Relaxed crystal structures

NaNiO2 (Pmmn), relaxed in r2SCAN+U:
{"group": "Pmmn", "origin": 2, "cell": {"a": 2.813, "b": 4.508, "c": 6.249}, "sites": [["Na", "2a", 0.25, 0.25, 0.1216], ["Ni", "2a", 0.25, 0.25, 0.6194], ["O", "2b", 0.25, 0.75, 0.1794], ["O", "2b", 0.25, 0.75, 0.5829]]}

NaNiO2 (C2/m), relaxed in r2SCAN+U:
{"group": "C2/m", "cell": {"a": 13.82, "b": 2.819, "c": 6.227, "beta": 102.04}, "sites": [["Ni", "2a", 0, 0, 0], ["Ni", "4i", 0.6654, 0, 0.8408], ["Na", "2c", 0, 0, 0.5], ["Na", "4i", 0.6663, 0, 0.3386], ["O", "4i", 0.5054, 0, 0.8002], ["O", "4i", 0.1659, 0, 0.0449], ["O", "4i", 0.1667, 0, 0.6387]]}

LiNiO2 (C2/m), relaxed in r2SCAN+U:
{"group": "C2/m", "cell": {"a": 13.038, "b": 2.769, "c": 5.697, "beta": 102.77}, "sites": [["Ni", "2a", 0, 0, 0], ["Ni", "4i", 0.6662, 0, 0.8273], ["Li", "2c", 0, 0, 0.5], ["Li", "4i", 0.668, 0, 0.3448], ["O", "4i", 0.4996, 0, 0.7746], ["O", "4i", 0.1666, 0, 0.0562], ["O", "4i", 0.1667, 0, 0.6054]]}

LiNiO2 (C2/m), relaxed in r2SCAN+U:
{"group": "C2/m", "cell": {"a": 21.388, "b": 2.77, "c": 5.696, "beta": 97.76}, "sites": [["Ni", "2a", 0, 0, 0], ["Ni", "4i", 0.6, 0, 0.3074], ["Ni", "4i", 0.2003, 0, 0.1014], ["Li", "2c", 0, 0, 0.5], ["Li", "4i", 0.5998, 0, 0.7899], ["Li", "4i", 0.1992, 0, 0.6001], ["O", "4i", 0.5002, 0, 0.7753], ["O", "4i", 0.1, 0, 0.0785], ["O", "4i", 0.1, 0, 0.53], ["O", "4i", 0.7003, 0, 0.3269], ["O", "4i", 0.6998, 0, 0.8757]]}

LiNiO2 (I-4m2), relaxed in r2SCAN+U:
{"group": "I-4m2", "cell": {"a": 5.596, "c": 17.032}, "sites": [["Ni", "8i", 0.2531, 0, 0.0628], ["Ni", "8i", 0.2501, 0, 0.8122], ["Li", "8i", 0.2404, 0, 0.5611], ["Li", "8i", 0.2504, 0, 0.3139], ["O", "8i", 0.2286, 0, 0.9376], ["O", "8i", 0.2737, 0, 0.4375], ["O", "8i", 0.2272, 0, 0.187], ["O", "8i", 0.2723, 0, 0.688]]}

LiNiO2 (P21/m), relaxed in r2SCAN+U:
{"group": "P2_1/m", "cell": {"a": 8.957, "b": 2.77, "c": 5.694, "beta": 108.74}, "sites": [["Ni", "2e", 0.1244, 0.25, 0.9364], ["Ni", "2e", 0.3743, 0.75, 0.8064], ["Li", "2e", 0.1272, 0.25, 0.438], ["Li", "2e", 0.3772, 0.75, 0.3237], ["O", "2e", 0.1253, 0.75, 0.1625], ["O", "2e", 0.1245, 0.75, 0.7108], ["O", "2e", 0.375, 0.25, 0.0353], ["O", "2e", 0.3751, 0.25, 0.5843]]}

LiNiO2 (C2/m), relaxed in HSE06:
{"group": "C2/m", "cell": {"a": 13.037, "b": 2.748, "c": 5.694, "beta": 102.68}, "sites": [["Ni", "2a", 0, 0, 0], ["Ni", "4i", 0.6662, 0, 0.8276], ["Li", "2c", 0, 0, 0.5], ["Li", "4i", 0.6681, 0, 0.3463], ["O", "4i", 0.5001, 0, 0.7775], ["O", "4i", 0.1664, 0, 0.0536], ["O", "4i", 0.1668, 0, 0.6081]]}
